Relaxed structures from a DFT study of an O vacancy in amorphous In-Zn oxide (In:Zn = 1:5)

They can include metastable forms and reference structures, such as a clean host or a free molecule. Learned potentials proposed many of the starting structures, and made any amorphous part.

A periodic cell (In12O77Zn60, charge +2), relaxed in r2SCAN:
149
Lattice="12.2385 0 0 0 12.2385 0 0 0 12.2385" pbc="T T T"
Zn 6.196 6.448 0.035
Zn 8.867 8.174 0.004
Zn 6.072 9.836 0.032
O 9.597 10.041 0.055
O 2.067 1.565 0.219
O 11.35 3.201 0.228
Zn 10.216 4.92 0.418
Zn 0.888 6.437 0.423
Zn 6.385 0.176 0.674
Zn 4.192 2.006 0.682
Zn 0.953 3.067 0.723
O 1.944 4.805 0.702
O 6.469 2.086 0.84
In 10.078 1.643 0.926
Zn 1.278 0.001 0.973
O 11.484 0.001 1.099
O 8.95 3.745 1.374
O 4.534 0.178 1.475
Zn 1.226 9.414 1.509
O 11.484 6.005 1.6
Zn 3.764 10.623 1.65
O 6.922 10.704 1.716
O 1.884 7.578 1.781
In 4.024 7.208 1.918
Zn 8.809 10.124 1.882
O 6.037 6.249 2.044
O 8.974 8.107 2.002
Zn 10.83 7.706 2.204
O 4.293 3.082 2.398
O 2 11.028 2.413
Zn 2.704 4.181 2.492
Zn 7.346 2.092 2.553
Zn 5.606 4.447 2.646
O 9.07 1.221 2.745
O 1.006 3.238 2.715
O 11.829 9.308 2.66
O 4.432 9.043 2.819
Zn 11.222 11.305 2.819
Zn 7.548 7.151 2.946
Zn 11.884 4.584 2.97
Zn 8.865 4.496 3.073
Zn 4.447 1.114 3.208
O 3.49 5.752 3.491
Zn 1.654 6.737 3.594
In 6.093 10.345 3.628
O 9.458 10.683 3.671
O 6.353 0.885 3.834
O 7.063 3.769 3.787
O 11.69 0.631 3.984
Zn 1.019 1.778 3.974
Zn 10.271 2.037 4.149
O 10.43 3.91 4.096
O 8.7 6.09 4.186
O 7.101 8.577 4.202
Zn 8.27 0.006 4.338
O 2.863 1.025 4.281
Zn 2.254 11.441 4.358
O 0.251 5.752 4.482
Zn 0.195 9.035 4.549
Zn 3.606 9.1 4.673
O 4.344 10.92 4.699
O 1.933 8.161 4.897
Zn 6.279 2.317 5.096
Zn 10.57 5.976 5.106
In 9.076 9.145 5.128
Zn 4.371 5.14 5.306
O 0.67 10.752 5.34
O 10.909 8.011 5.401
O 7.13 11.057 5.503
O 9.451 0.967 5.612
O 1.26 2.662 5.683
O 4.722 3.26 5.705
In 7.764 4.833 5.704
Zn 3.13 2.278 5.798
Zn 1.018 4.575 5.809
Zn 6.247 7.862 5.858
In 11.143 11.94 5.866
O 6.032 5.933 6.157
O 4.322 8.219 6.326
Zn 5.291 11.64 6.257
O 2.81 5.25 6.486
Zn 2.545 7.169 6.524
O 7.454 2.929 6.584
O 9.528 5.393 6.751
O 7.907 8.416 6.777
O 9.889 10.447 6.758
Zn 11.823 8.056 7.172
Zn 8.664 1.507 7.287
Zn 1.158 10.918 7.324
O 3.047 10.978 7.268
O 5.136 0.96 7.393
O 0.057 0.4 7.47
O 0.101 4.214 7.49
In 7.837 10.517 7.537
Zn 0.692 2.304 7.604
Zn 5.817 2.798 7.707
Zn 8.967 7.055 7.738
Zn 10.425 4.117 7.936
O 1.2 7.174 7.916
Zn 3.308 0.444 8.057
O 2.656 2.261 8.146
Zn 3.256 4.203 8.093
In 4.158 9.356 8.114
O 5.78 10.649 8.095
Zn 5.811 6.155 8.251
O 0.162 9.639 8.288
O 8.02 0.128 8.636
O 9.988 2.26 8.555
O 5.11 4.408 8.582
O 10.503 7.783 8.629
Zn 10.472 9.821 8.729
O 7.625 6.449 9
In 0.72 5.494 9.084
Zn 11.294 0.709 9.152
O 5.218 7.82 9.222
In 5.846 0.168 9.397
O 8.424 9.629 9.419
O 6.503 2.164 9.617
Zn 1.097 8.498 9.56
O 11.026 5.01 9.678
Zn 7.105 8.243 9.749
O 0.303 2.087 9.83
O 2.346 4.522 9.828
O 2.868 9.207 9.783
Zn 8.447 1.998 9.921
O 10.73 11.337 10.026
O 3.578 0.181 10.052
Zn 10.801 6.895 10.314
In 2.37 2.098 10.356
Zn 5.545 3.676 10.368
Zn 8.324 5.333 10.356
Zn 11.049 3.221 10.494
In 8.678 11.292 10.724
O 9.04 3.631 10.841
O 0.498 7.08 10.819
Zn 4.054 8.105 10.883
Zn 2.868 10.814 10.982
O 6.568 11.448 11.192
O 4.001 3.1 11.349
O 6.655 4.85 11.422
Zn 3.25 4.95 11.513
O 8.945 0.951 11.573
O 9.477 6.462 11.63
O 6.942 8.18 11.76
Zn 11.43 10.896 11.813
O 1.134 10.516 12.044
O 4.172 6.612 12.095
Zn 7.625 3.337 12.219
O 4.138 9.717 12.176

A periodic cell (In12O77Zn60, charge +2), relaxed in HSE06:
149
Lattice="12.2385 0 0 0 12.2385 0 0 0 12.2385" pbc="T T T"
Zn 6.175 6.442 0.037
Zn 8.846 8.17 0.003
Zn 6.076 9.839 0.028
O 9.579 10.042 0.052
O 2.054 1.565 0.207
O 11.34 3.188 0.225
Zn 10.215 4.921 0.418
Zn 0.886 6.435 0.433
Zn 6.369 0.176 0.668
Zn 4.179 2.01 0.674
Zn 0.943 3.066 0.727
O 1.938 4.801 0.701
O 6.483 2.082 0.839
In 10.075 1.64 0.91
Zn 1.27 12.23 0.958
O 11.476 0.004 1.101
O 8.95 3.755 1.372
O 4.529 0.183 1.469
Zn 1.218 9.416 1.513
O 11.479 6.006 1.605
Zn 3.774 10.619 1.654
O 6.901 10.698 1.731
O 1.885 7.579 1.784
In 4.015 7.2 1.919
Zn 8.788 10.111 1.883
O 6.027 6.253 2.043
O 8.963 8.1 1.993
Zn 10.819 7.709 2.202
O 4.297 3.085 2.384
O 2.006 11.024 2.403
Zn 2.708 4.18 2.483
Zn 7.354 2.085 2.551
Zn 5.614 4.445 2.635
O 9.086 1.229 2.726
O 1.009 3.242 2.716
O 11.822 9.308 2.66
O 4.435 9.022 2.819
Zn 11.215 11.318 2.825
Zn 11.888 4.587 2.983
Zn 7.546 7.148 2.956
Zn 8.873 4.47 3.085
Zn 4.457 1.117 3.2
O 3.49 5.752 3.486
Zn 1.662 6.739 3.605
In 6.089 10.316 3.634
O 9.448 10.678 3.667
O 6.363 0.898 3.844
O 7.064 3.774 3.783
O 11.701 0.63 3.998
Zn 1.028 1.792 3.984
Zn 10.273 2.024 4.143
O 10.436 3.9 4.099
O 8.695 6.076 4.185
O 7.11 8.575 4.212
Zn 8.266 0.002 4.341
O 2.872 1.023 4.28
Zn 2.25 11.446 4.341
O 0.248 5.756 4.49
Zn 0.187 9.042 4.548
Zn 3.614 9.081 4.678
O 4.35 10.903 4.689
O 1.927 8.166 4.901
Zn 6.286 2.342 5.09
Zn 10.561 5.983 5.107
In 9.075 9.166 5.14
Zn 4.373 5.144 5.33
O 0.664 10.758 5.335
O 10.893 8.025 5.402
O 7.125 11.043 5.498
O 9.454 0.958 5.608
O 1.275 2.67 5.689
O 4.723 3.263 5.702
In 7.766 4.843 5.705
Zn 3.138 2.27 5.795
Zn 1.022 4.58 5.822
Zn 6.256 7.866 5.872
In 11.149 11.949 5.871
O 6.046 5.937 6.16
O 4.322 8.222 6.343
Zn 5.291 11.63 6.251
O 2.813 5.261 6.496
Zn 2.534 7.176 6.531
O 7.46 2.947 6.579
O 9.884 10.466 6.75
O 9.518 5.398 6.751
O 7.914 8.435 6.779
Zn 11.806 8.058 7.184
Zn 8.672 1.517 7.277
Zn 1.158 10.911 7.311
O 3.049 10.973 7.282
O 5.143 0.952 7.389
O 0.056 0.399 7.465
O 0.105 4.212 7.498
In 7.837 10.526 7.537
Zn 0.708 2.304 7.609
Zn 5.826 2.792 7.705
Zn 8.964 7.062 7.743
Zn 10.431 4.124 7.935
O 1.181 7.164 7.915
Zn 3.332 0.434 8.079
Zn 3.259 4.2 8.103
In 4.165 9.364 8.119
O 5.783 10.652 8.098
O 2.665 2.253 8.158
Zn 5.818 6.148 8.265
O 0.162 9.637 8.284
O 8.018 0.13 8.619
O 9.989 2.263 8.552
O 5.115 4.401 8.58
O 10.493 7.795 8.64
Zn 10.472 9.832 8.724
O 7.627 6.453 9.004
Zn 11.303 0.709 9.149
In 0.719 5.492 9.083
O 5.216 7.827 9.217
In 5.867 0.165 9.388
O 8.414 9.647 9.412
Zn 1.103 8.49 9.549
O 6.506 2.151 9.613
O 11.038 5.009 9.676
Zn 7.103 8.248 9.742
O 0.313 2.08 9.835
O 2.341 4.542 9.819
O 2.873 9.201 9.774
Zn 8.454 1.998 9.921
O 10.726 11.339 10.027
O 3.586 0.179 10.062
Zn 10.815 6.891 10.313
In 2.372 2.078 10.355
Zn 5.544 3.658 10.363
Zn 8.317 5.343 10.377
Zn 11.051 3.221 10.49
In 8.682 11.289 10.724
O 9.037 3.632 10.835
O 0.503 7.078 10.819
Zn 4.062 8.108 10.883
Zn 2.868 10.8 10.978
O 6.579 11.453 11.186
O 3.988 3.096 11.334
O 6.642 4.846 11.42
Zn 3.232 4.945 11.509
O 8.966 0.942 11.56
O 9.484 6.469 11.625
O 6.927 8.175 11.751
Zn 11.417 10.901 11.818
O 1.125 10.516 12.041
O 4.157 6.615 12.104
Zn 7.63 3.35 12.224
O 4.143 9.722 12.172

A periodic cell (In12O77Zn60, charge +2), relaxed in r2SCAN:
149
Lattice="12.2385 0 0 0 12.2385 0 0 0 12.2385" pbc="T T T"
Zn 8.873 8.121 0.042
Zn 6.2 6.365 0.129
Zn 6.083 9.749 0.115
O 9.629 9.99 0.077
O 2.052 1.558 0.221
O 11.348 3.212 0.218
Zn 0.876 6.442 0.417
Zn 10.254 4.931 0.453
Zn 4.26 1.98 0.61
O 1.917 4.806 0.709
Zn 6.44 0.12 0.77
O 6.505 2.029 0.814
Zn 0.943 3.062 0.752
In 10.088 1.639 0.903
Zn 1.285 12.228 0.98
O 11.489 12.228 1.094
O 8.961 3.748 1.346
O 4.546 0.145 1.426
Zn 1.209 9.404 1.502
O 11.492 6.016 1.637
Zn 3.764 10.603 1.642
O 1.864 7.582 1.77
O 6.947 10.653 1.756
In 4.01 7.183 1.92
Zn 8.841 10.09 1.911
O 8.964 8.079 2.031
O 6.002 6.189 2.129
Zn 10.827 7.709 2.245
O 4.275 3.071 2.259
O 1.997 11.002 2.392
Zn 7.369 2.117 2.544
Zn 2.711 4.165 2.494
O 9.087 1.207 2.716
O 1.002 3.239 2.74
O 11.818 9.321 2.671
O 4.436 9.024 2.808
Zn 11.228 11.331 2.833
Zn 5.527 4.373 2.914
Zn 8.892 4.527 3.041
Zn 11.902 4.592 3.004
Zn 7.515 7.134 2.975
Zn 4.45 1.169 3.121
O 3.425 5.783 3.48
Zn 1.618 6.746 3.588
In 6.075 10.339 3.649
O 9.463 10.69 3.696
O 6.356 0.87 3.789
O 7.182 3.737 3.783
O 11.71 0.664 3.997
Zn 1.06 1.803 4.033
Zn 10.266 2.043 4.117
O 10.431 3.917 4.101
O 2.87 0.998 4.175
O 8.707 6.098 4.196
O 7.106 8.586 4.226
Zn 8.246 0.009 4.315
Zn 2.253 11.436 4.33
O 0.26 5.741 4.533
Zn 0.185 9.045 4.557
Zn 3.59 9.073 4.654
O 4.31 10.888 4.687
O 1.916 8.158 4.91
O 4.716 3.432 5.008
Zn 6.253 2.275 5.117
Zn 10.569 5.959 5.123
In 9.07 9.152 5.155
Zn 4.351 5.269 5.324
O 0.665 10.763 5.333
O 10.895 8.016 5.406
O 7.091 11.091 5.529
O 9.434 0.97 5.581
Zn 3.37 2.222 5.683
O 1.484 2.664 5.729
In 7.751 4.81 5.68
Zn 1.098 4.556 5.819
Zn 6.245 7.885 5.88
In 11.136 11.955 5.859
O 6.05 5.957 6.176
Zn 5.243 11.707 6.197
O 4.314 8.241 6.34
O 7.401 2.912 6.597
O 2.848 5.278 6.551
Zn 2.523 7.193 6.552
O 4.845 1.266 6.838
O 9.504 5.377 6.754
O 7.887 8.454 6.811
O 9.865 10.483 6.774
Zn 11.805 8.056 7.173
Zn 8.666 1.502 7.253
Zn 1.157 10.931 7.315
O 3.044 11.031 7.286
O 0.062 0.416 7.458
O 0.112 4.178 7.472
Zn 0.763 2.288 7.582
In 7.798 10.563 7.552
Zn 8.945 7.047 7.73
Zn 5.857 2.716 7.786
Zn 10.43 4.085 7.905
O 1.161 7.164 7.919
Zn 3.35 0.497 8.055
Zn 3.249 4.192 8.14
In 4.164 9.411 8.109
O 5.706 10.851 8.073
Zn 5.82 6.159 8.246
O 2.662 2.271 8.304
O 0.165 9.641 8.273
O 9.98 2.236 8.51
O 5.136 4.38 8.535
O 10.47 7.805 8.626
O 7.981 0.167 8.662
Zn 10.466 9.835 8.702
O 7.626 6.439 9.016
Zn 11.287 0.713 9.139
In 0.694 5.477 9.077
O 5.247 7.866 9.195
O 8.375 9.651 9.417
In 5.808 0.084 9.627
O 6.394 2.085 9.614
O 10.99 5.005 9.646
Zn 1.089 8.491 9.555
O 2.341 4.581 9.848
Zn 7.128 8.213 9.794
O 2.874 9.183 9.769
Zn 8.42 1.915 9.883
O 0.259 2.087 9.858
O 10.739 11.323 10.018
O 3.642 0.137 10.059
Zn 10.784 6.895 10.297
In 2.317 2.112 10.403
Zn 5.523 3.692 10.357
Zn 8.337 5.301 10.353
Zn 11.001 3.22 10.486
O 8.99 3.558 10.77
O 0.468 7.085 10.817
In 8.715 11.241 10.772
Zn 4.083 8.082 10.866
Zn 2.874 10.771 10.988
O 3.986 3.103 11.323
O 6.621 11.359 11.29
O 6.657 4.825 11.407
Zn 3.239 4.951 11.543
O 8.958 0.919 11.56
O 9.488 6.422 11.633
O 6.949 8.106 11.802
Zn 11.45 10.883 11.808
O 1.146 10.507 12.029
O 4.189 6.601 12.098
Zn 7.63 3.315 12.208
O 4.154 9.684 12.168

A periodic cell (In12O77Zn60, charge +2), relaxed in HSE06:
149
Lattice="12.2385 0 0 0 12.2385 0 0 0 12.2385" pbc="T T T"
Zn 8.852 8.114 0.042
Zn 6.18 6.357 0.132
Zn 6.088 9.75 0.114
O 9.613 9.988 0.075
O 2.036 1.555 0.203
O 11.335 3.198 0.22
Zn 0.874 6.44 0.426
Zn 10.248 4.931 0.454
Zn 4.261 1.988 0.603
O 1.908 4.8 0.705
Zn 6.428 0.115 0.776
O 6.521 2.022 0.813
Zn 0.932 3.058 0.754
In 10.085 1.633 0.887
Zn 1.279 12.219 0.965
O 11.482 12.229 1.095
O 8.957 3.759 1.347
O 4.541 0.149 1.42
Zn 1.203 9.404 1.504
O 11.484 6.015 1.641
Zn 3.773 10.6 1.647
O 1.866 7.582 1.773
O 6.927 10.645 1.776
In 4.003 7.177 1.921
Zn 8.822 10.075 1.915
O 8.954 8.07 2.022
O 5.994 6.192 2.131
O 4.28 3.071 2.246
Zn 10.816 7.71 2.244
O 2.002 10.996 2.382
Zn 7.38 2.118 2.543
Zn 2.715 4.162 2.481
O 9.104 1.214 2.696
O 1.005 3.242 2.739
O 11.811 9.318 2.67
O 4.439 9.004 2.81
Zn 11.221 11.343 2.837
Zn 5.52 4.373 2.927
Zn 11.906 4.594 3.014
Zn 7.513 7.13 2.988
Zn 4.46 1.171 3.111
Zn 8.901 4.504 3.057
O 3.426 5.783 3.47
Zn 1.629 6.747 3.598
In 6.072 10.308 3.659
O 9.454 10.684 3.694
O 6.369 0.884 3.794
O 7.184 3.74 3.788
O 11.719 0.663 4.011
Zn 1.068 1.816 4.04
Zn 10.268 2.031 4.111
O 10.44 3.906 4.103
O 2.875 0.997 4.165
O 8.704 6.085 4.197
O 7.116 8.584 4.239
Zn 8.242 0.006 4.317
Zn 2.249 11.441 4.312
O 0.258 5.744 4.538
Zn 0.178 9.052 4.557
Zn 3.598 9.057 4.66
O 4.315 10.874 4.675
O 1.911 8.163 4.914
O 4.717 3.447 4.979
Zn 6.258 2.299 5.108
Zn 10.562 5.963 5.125
In 9.071 9.172 5.169
Zn 4.354 5.269 5.35
O 0.658 10.77 5.328
O 10.881 8.029 5.409
O 7.084 11.081 5.526
O 9.438 0.961 5.576
Zn 3.381 2.223 5.662
O 1.5 2.672 5.733
In 7.755 4.817 5.682
Zn 1.101 4.561 5.831
Zn 6.255 7.887 5.896
In 11.14 11.963 5.863
O 6.065 5.96 6.179
Zn 5.239 11.709 6.187
O 4.315 8.247 6.355
O 7.404 2.926 6.593
O 2.851 5.288 6.563
Zn 2.512 7.2 6.559
O 4.843 1.271 6.825
O 9.496 5.381 6.755
O 7.895 8.474 6.815
O 9.86 10.501 6.768
Zn 8.673 1.511 7.244
Zn 11.791 8.057 7.184
Zn 1.158 10.929 7.303
O 3.047 11.03 7.298
O 0.059 0.416 7.452
O 0.117 4.175 7.479
Zn 0.779 2.287 7.582
In 7.795 10.575 7.552
Zn 8.943 7.054 7.737
Zn 5.867 2.706 7.788
Zn 10.437 4.092 7.906
O 1.145 7.154 7.919
Zn 3.376 0.496 8.065
In 4.171 9.421 8.112
O 5.706 10.858 8.077
Zn 3.251 4.192 8.155
O 2.665 2.265 8.322
Zn 5.828 6.151 8.258
O 0.168 9.64 8.267
O 9.979 2.239 8.507
O 5.14 4.371 8.531
O 7.976 0.17 8.643
O 10.461 7.818 8.637
Zn 10.469 9.847 8.694
O 7.628 6.443 9.019
Zn 11.294 0.714 9.137
In 0.693 5.475 9.075
O 5.244 7.874 9.189
O 8.359 9.671 9.412
Zn 1.096 8.484 9.544
In 5.825 0.072 9.634
O 6.392 2.066 9.611
O 11.003 5.005 9.646
O 2.338 4.606 9.839
Zn 7.123 8.218 9.787
O 2.881 9.177 9.759
Zn 8.425 1.911 9.882
O 0.264 2.08 9.867
O 10.736 11.322 10.019
O 3.667 0.128 10.059
Zn 10.798 6.893 10.297
In 2.316 2.096 10.402
Zn 5.521 3.673 10.351
Zn 8.328 5.31 10.371
Zn 11.001 3.219 10.485
O 8.984 3.558 10.766
O 0.473 7.085 10.818
In 8.721 11.235 10.774
Zn 4.091 8.084 10.866
Zn 2.88 10.758 10.982
O 3.971 3.1 11.308
O 6.636 11.362 11.294
O 6.643 4.821 11.403
O 8.983 0.908 11.543
Zn 3.223 4.947 11.541
O 9.493 6.428 11.626
O 6.935 8.101 11.794
Zn 11.442 10.887 11.81
O 1.141 10.508 12.024
O 4.175 6.604 12.107
Zn 7.631 3.33 12.214
O 4.161 9.688 12.166

A periodic cell (In12O77Zn60, charge +2), relaxed in r2SCAN:
149
Lattice="12.2385 0 0 0 12.2385 0 0 0 12.2385" pbc="T T T"
Zn 8.87 8.211 0.017
Zn 6.096 9.849 0.037
Zn 7.635 3.48 0.077
Zn 6.23 6.431 0.079
O 9.608 10.071 0.058
O 2.04 1.607 0.266
O 11.229 3.272 0.428
Zn 0.921 6.465 0.421
Zn 10.159 5.093 0.507
Zn 6.414 0.21 0.659
Zn 4.169 2.017 0.695
O 1.937 4.805 0.699
In 10.167 1.497 0.847
O 6.551 2.115 0.837
Zn 0.898 3.098 0.761
Zn 1.322 12.227 0.962
O 11.538 12.165 1.096
O 8.515 4.614 1.362
O 4.566 0.214 1.47
Zn 1.261 9.422 1.522
O 11.533 6.071 1.619
Zn 3.802 10.645 1.649
O 6.927 10.733 1.723
O 1.902 7.59 1.8
In 4.037 7.221 1.94
Zn 8.811 10.152 1.883
O 9.004 8.142 2.023
O 6.022 6.294 2.077
Zn 10.856 7.753 2.232
O 4.351 3.109 2.396
O 2.037 11.04 2.41
Zn 2.745 4.195 2.483
O 9.138 1.413 2.648
Zn 7.352 2.122 2.57
Zn 5.692 4.466 2.629
O 1.04 3.277 2.745
O 11.864 9.344 2.687
O 4.439 9.065 2.829
Zn 11.257 11.292 2.849
Zn 7.602 7.117 2.942
Zn 11.911 4.624 2.968
Zn 8.895 4.497 3.146
Zn 4.495 1.137 3.21
O 3.484 5.763 3.513
Zn 1.665 6.744 3.616
In 6.102 10.335 3.635
O 9.444 10.74 3.672
O 6.415 0.894 3.845
O 7.084 3.767 3.837
O 11.702 0.641 3.98
Zn 1.036 1.785 3.956
Zn 10.301 2.052 4.135
O 10.458 3.93 4.085
O 2.889 1.049 4.248
O 7.12 8.575 4.189
O 8.71 6.142 4.288
Zn 8.247 0.007 4.402
Zn 2.292 11.459 4.353
O 0.258 5.765 4.512
Zn 0.231 9.066 4.574
Zn 3.619 9.112 4.684
O 4.348 10.94 4.7
O 1.949 8.172 4.917
Zn 6.307 2.331 5.115
Zn 10.581 6.001 5.133
In 9.089 9.136 5.107
Zn 4.382 5.136 5.305
O 0.699 10.796 5.345
O 10.937 8.041 5.387
O 7.104 11.046 5.525
O 9.456 0.993 5.598
O 1.273 2.656 5.676
O 4.735 3.253 5.711
Zn 3.141 2.291 5.766
Zn 1.022 4.575 5.824
In 7.784 4.85 5.759
Zn 6.271 7.846 5.844
In 11.153 11.962 5.875
O 6.03 5.929 6.177
O 4.343 8.224 6.326
Zn 5.266 11.631 6.287
O 2.819 5.234 6.492
Zn 2.58 7.158 6.529
O 7.468 2.933 6.614
O 9.898 10.462 6.737
O 9.569 5.381 6.787
O 7.927 8.413 6.764
Zn 11.869 8.057 7.15
Zn 8.669 1.498 7.305
Zn 1.185 10.95 7.325
O 3.076 10.992 7.283
O 5.127 0.963 7.416
O 0.044 0.421 7.505
O 0.119 4.189 7.517
In 7.837 10.491 7.535
Zn 0.689 2.293 7.573
Zn 5.823 2.794 7.716
Zn 8.988 7.061 7.737
O 1.227 7.162 7.917
Zn 10.441 4.106 7.983
Zn 3.308 0.456 8.101
Zn 3.248 4.182 8.103
In 4.176 9.345 8.123
O 5.785 10.647 8.113
O 2.607 2.252 8.2
Zn 5.82 6.136 8.274
O 0.205 9.642 8.262
O 8.027 0.101 8.621
O 9.966 2.267 8.579
O 5.099 4.392 8.581
O 10.539 7.801 8.586
Zn 10.508 9.834 8.685
O 7.647 6.437 8.984
In 0.739 5.491 9.098
Zn 11.28 0.759 9.202
O 5.233 7.807 9.232
In 5.865 0.167 9.401
O 8.441 9.599 9.409
Zn 1.132 8.504 9.543
O 6.523 2.16 9.62
O 11.045 5.023 9.706
Zn 7.122 8.214 9.767
O 2.899 9.205 9.794
O 2.355 4.513 9.85
O 0.239 2.103 10.007
Zn 8.449 2.057 9.959
O 10.762 11.319 10.007
O 3.578 0.198 10.087
Zn 10.85 6.946 10.278
In 2.34 2.121 10.395
Zn 5.543 3.655 10.368
Zn 8.351 5.362 10.383
Zn 11.042 3.298 10.631
In 8.698 11.274 10.68
O 0.54 7.095 10.81
O 9.057 3.654 10.933
Zn 4.087 8.1 10.9
Zn 2.897 10.812 10.984
O 6.596 11.459 11.195
O 6.629 4.889 11.341
O 4.004 3.099 11.367
O 9.004 0.926 11.51
Zn 3.271 4.959 11.528
O 9.513 6.565 11.559
O 6.945 8.183 11.777
Zn 11.464 10.839 11.783
O 1.165 10.501 12.043
O 4.183 6.615 12.119
O 4.162 9.73 12.182

A periodic cell (In12O77Zn60, charge +2), relaxed in HSE06:
149
Lattice="12.2385 0 0 0 12.2385 0 0 0 12.2385" pbc="T T T"
Zn 8.852 8.211 0.014
Zn 6.101 9.86 0.032
Zn 7.644 3.504 0.09
Zn 6.207 6.433 0.078
O 9.588 10.077 0.057
O 2.025 1.606 0.253
O 11.228 3.265 0.414
Zn 0.92 6.464 0.431
Zn 10.157 5.101 0.505
Zn 6.391 0.22 0.651
Zn 4.115 2.014 0.69
O 1.936 4.805 0.7
In 10.175 1.499 0.826
O 6.592 2.112 0.845
Zn 0.894 3.104 0.765
Zn 1.311 12.218 0.949
O 11.53 12.169 1.098
O 8.518 4.641 1.37
O 4.558 0.222 1.464
Zn 1.254 9.425 1.526
O 11.53 6.074 1.624
Zn 3.813 10.64 1.651
O 6.901 10.729 1.741
O 1.903 7.593 1.803
In 4.028 7.208 1.943
Zn 8.785 10.143 1.886
O 8.993 8.14 2.013
O 6.008 6.292 2.075
Zn 10.845 7.758 2.229
O 4.353 3.109 2.377
O 2.045 11.036 2.398
Zn 2.75 4.197 2.482
O 9.167 1.435 2.617
Zn 7.369 2.096 2.581
Zn 5.712 4.451 2.604
O 1.042 3.28 2.744
O 11.856 9.347 2.686
O 4.44 9.043 2.829
Zn 7.6 7.11 2.944
Zn 11.246 11.303 2.854
Zn 11.912 4.625 2.981
Zn 4.505 1.143 3.203
Zn 8.898 4.484 3.15
O 3.478 5.766 3.512
Zn 1.668 6.747 3.626
In 6.095 10.302 3.642
O 9.431 10.735 3.672
O 7.089 3.765 3.831
O 6.423 0.899 3.864
O 11.712 0.64 3.995
Zn 1.043 1.799 3.966
Zn 10.3 2.04 4.127
O 10.46 3.92 4.083
O 2.897 1.046 4.248
O 7.13 8.57 4.196
O 8.702 6.128 4.289
Zn 2.291 11.463 4.333
Zn 8.235 12.225 4.436
O 0.254 5.768 4.52
Zn 0.222 9.073 4.572
Zn 3.625 9.09 4.688
O 4.348 10.92 4.689
O 1.941 8.176 4.923
Zn 6.312 2.355 5.113
Zn 10.571 6.002 5.133
In 9.087 9.15 5.118
Zn 4.385 5.137 5.326
O 0.694 10.802 5.338
O 10.922 8.051 5.386
O 7.088 11.022 5.528
O 9.458 0.985 5.595
O 1.288 2.665 5.68
O 4.733 3.254 5.711
Zn 3.149 2.278 5.767
Zn 1.029 4.58 5.836
In 7.784 4.856 5.758
Zn 6.28 7.846 5.856
In 11.157 11.969 5.879
O 6.044 5.93 6.181
O 4.343 8.226 6.342
Zn 5.253 11.616 6.287
O 2.824 5.244 6.503
Zn 2.569 7.163 6.535
O 7.473 2.949 6.611
O 9.891 10.478 6.726
O 9.557 5.386 6.787
O 7.935 8.427 6.765
Zn 11.854 8.054 7.159
Zn 8.677 1.509 7.3
Zn 1.188 10.943 7.309
O 3.083 10.989 7.296
O 5.137 0.954 7.417
O 0.042 0.42 7.498
O 0.124 4.188 7.521
In 7.836 10.493 7.537
Zn 0.706 2.292 7.573
Zn 5.833 2.79 7.717
Zn 8.985 7.066 7.745
O 1.21 7.148 7.915
Zn 10.449 4.114 7.978
Zn 3.334 0.447 8.128
Zn 3.254 4.179 8.113
In 4.183 9.35 8.129
O 5.788 10.644 8.123
O 2.617 2.245 8.203
Zn 5.826 6.127 8.29
O 0.209 9.638 8.251
O 8.028 0.097 8.602
O 9.966 2.273 8.577
O 5.105 4.383 8.586
O 10.53 7.815 8.594
Zn 10.512 9.845 8.675
O 7.648 6.444 8.991
In 0.74 5.486 9.095
Zn 11.287 0.757 9.2
O 5.228 7.812 9.228
In 5.896 0.164 9.388
O 8.428 9.616 9.405
Zn 1.139 8.494 9.529
O 6.532 2.148 9.618
O 11.057 5.024 9.701
O 2.348 4.524 9.842
Zn 7.117 8.221 9.761
O 2.902 9.2 9.784
O 0.25 2.097 10.004
Zn 8.459 2.066 9.964
O 10.763 11.314 10.004
O 3.575 0.201 10.101
Zn 10.864 6.942 10.275
In 2.339 2.109 10.387
Zn 5.546 3.635 10.372
Zn 8.342 5.377 10.406
Zn 11.044 3.299 10.621
In 8.706 11.274 10.675
O 0.545 7.092 10.809
O 9.056 3.662 10.934
Zn 4.092 8.106 10.902
Zn 2.893 10.801 10.978
O 6.611 11.473 11.191
O 6.616 4.888 11.345
O 3.99 3.093 11.352
O 9.052 0.92 11.48
Zn 3.255 4.954 11.524
O 9.521 6.579 11.553
O 6.931 8.184 11.77
Zn 11.45 10.844 11.787
O 1.155 10.501 12.041
O 4.167 6.62 12.127
O 4.169 9.741 12.176
